Relaxed structures: Fm-3m Na2O(111) on P63/mmc MoSe2(0001)

3 cells of Na2O(111) on 4 of MoSe2(0001), with [11-2] along [11-20]; the film is strained by −1.0% and −1.0% in the plane and +0.9% along its normal. The learned potential PET-MAD placed the film on the substrate, for up to three pairs of terminations. DFT then relaxed up to 6 Å on each side of the interface, with the rest of the substrate held and the rest of the film rigid, and the same atoms of each slab alone.

The interface (16 Mo, 36 Na, 18 O and 32 Se atoms), relaxed in r2SCAN+rVV10:
102
Lattice="6.6199 0 0 -3.31 5.733 0 0 0 57.6" pbc="T T F"
Se 1.66 0.955 7.116
Se 4.97 0.955 7.116
Se 0.005 3.822 7.116
Se 3.315 3.822 7.116
Mo 0.003 1.91 8.771
Mo 3.313 1.91 8.771
Mo -1.652 4.777 8.771
Mo 1.658 4.777 8.771
Se 1.657 0.954 10.42
Se 4.967 0.954 10.42
Se 0.002 3.821 10.42
Se 3.312 3.821 10.42
Se 0 1.911 13.704
Se 3.31 1.911 13.704
Se -1.655 4.777 13.704
Se 1.655 4.777 13.704
Mo 1.655 0.956 15.364
Mo 4.965 0.956 15.364
Mo 0 3.822 15.364
Mo 3.31 3.822 15.364
Se 0 1.911 17.023
Se 3.31 1.911 17.023
Se -1.655 4.777 17.023
Se 1.655 4.777 17.023
Se 1.655 0.956 20.267
Se 4.965 0.956 20.267
Se 0 3.822 20.267
Se 3.31 3.822 20.267
Mo 0 1.911 21.927
Mo 3.31 1.911 21.927
Mo -1.655 4.777 21.927
Mo 1.655 4.777 21.927
Se 1.655 0.956 23.586
Se 4.965 0.956 23.586
Se 0 3.822 23.586
Se 3.31 3.822 23.586
Se -0.014 1.915 26.799
Se 3.301 1.917 26.8
Se -1.665 4.785 26.801
Se 1.648 4.784 26.799
Mo 1.644 0.968 28.456
Mo 4.951 0.959 28.459
Mo -0.005 3.827 28.453
Mo 3.299 3.826 28.456
Se -0.016 1.916 30.113
Se 3.295 1.92 30.12
Se -1.657 4.787 30.099
Se 1.646 4.777 30.123
Na 4.333 0.702 32.885
Na 1.028 2.619 32.882
Na -2.305 4.525 32.952
O -0.086 0.705 33.782
O 3.223 2.617 33.786
O -0.086 4.527 33.782
Na 2.126 0.711 34.553
Na -1.183 2.609 34.552
Na 2.109 4.529 34.56
Na -0.084 0.704 36.157
Na 3.226 2.618 36.158
Na -0.09 4.528 36.157
O 2.121 0.706 36.962
O -1.189 2.616 36.962
O 2.12 4.528 36.963
Na 4.328 0.705 37.761
Na 1.017 2.617 37.761
Na -2.293 4.528 37.762
Na 2.12 0.706 39.35
Na -1.189 2.617 39.35
Na 2.12 4.528 39.35
O 4.328 0.706 40.148
O 1.018 2.617 40.148
O -2.292 4.528 40.148
Na -0.085 0.707 40.948
Na 3.225 2.618 40.948
Na -0.085 4.529 40.948
Na 4.327 0.706 42.531
Na 1.017 2.617 42.531
Na -2.293 4.528 42.531
O -0.086 0.706 43.329
O 3.224 2.617 43.329
O -0.086 4.528 43.329
Na 2.121 0.707 44.13
Na -1.189 2.618 44.13
Na 2.121 4.529 44.13
Na -0.086 0.706 45.713
Na 3.224 2.617 45.713
Na -0.086 4.528 45.713
O 2.124 0.706 46.507
O -1.186 2.617 46.507
O 2.124 4.528 46.507
Na 4.327 0.705 47.299
Na 1.017 2.616 47.299
Na -2.293 4.527 47.299
Na 2.126 0.708 48.878
Na -1.184 2.619 48.878
Na 2.126 4.53 48.878
O 4.332 0.709 49.691
O 1.022 2.62 49.691
O -2.288 4.531 49.691
Na -0.081 0.707 50.526
Na 3.229 2.618 50.526
Na -0.081 4.529 50.526

The strained slab of Fm-3m Na2O(111) alone (36 Na and 18 O atoms), relaxed in r2SCAN+rVV10:
54
Lattice="6.6199 0 0 -3.31 5.733 0 0 0 30.72" pbc="T T F"
Na 4.329 0.703 6.566
Na 1.019 2.614 6.566
Na -2.291 4.525 6.566
O -0.085 0.703 7.393
O 3.225 2.614 7.393
O -0.085 4.525 7.393
Na 2.122 0.704 8.192
Na -1.188 2.615 8.192
Na 2.122 4.526 8.192
Na -0.085 0.705 9.777
Na 3.225 2.616 9.777
Na -0.085 4.527 9.777
O 2.122 0.705 10.582
O -1.188 2.616 10.582
O 2.122 4.527 10.582
Na 4.328 0.705 11.381
Na 1.018 2.616 11.381
Na -2.292 4.527 11.381
Na 2.121 0.707 12.964
Na -1.189 2.618 12.964
Na 2.121 4.529 12.964
O 4.329 0.707 13.762
O 1.018 2.618 13.762
O -2.291 4.529 13.762
Na -0.085 0.707 14.562
Na 3.225 2.618 14.562
Na -0.085 4.529 14.562
Na 4.328 0.707 16.145
Na 1.018 2.618 16.145
Na -2.292 4.529 16.145
O -0.085 0.707 16.943
O 3.225 2.618 16.943
O -0.085 4.529 16.943
Na 2.122 0.707 17.743
Na -1.188 2.618 17.743
Na 2.122 4.529 17.743
Na -0.085 0.707 19.326
Na 3.225 2.618 19.326
Na -0.085 4.529 19.326
O 2.124 0.707 20.121
O -1.185 2.618 20.121
O 2.124 4.529 20.121
Na 4.328 0.706 20.913
Na 1.018 2.617 20.913
Na -2.292 4.528 20.913
Na 2.126 0.709 22.491
Na -1.184 2.619 22.491
Na 2.126 4.53 22.491
O 4.332 0.709 23.305
O 1.022 2.62 23.305
O -2.288 4.531 23.305
Na -0.081 0.707 24.14
Na 3.229 2.618 24.14
Na -0.081 4.529 24.14
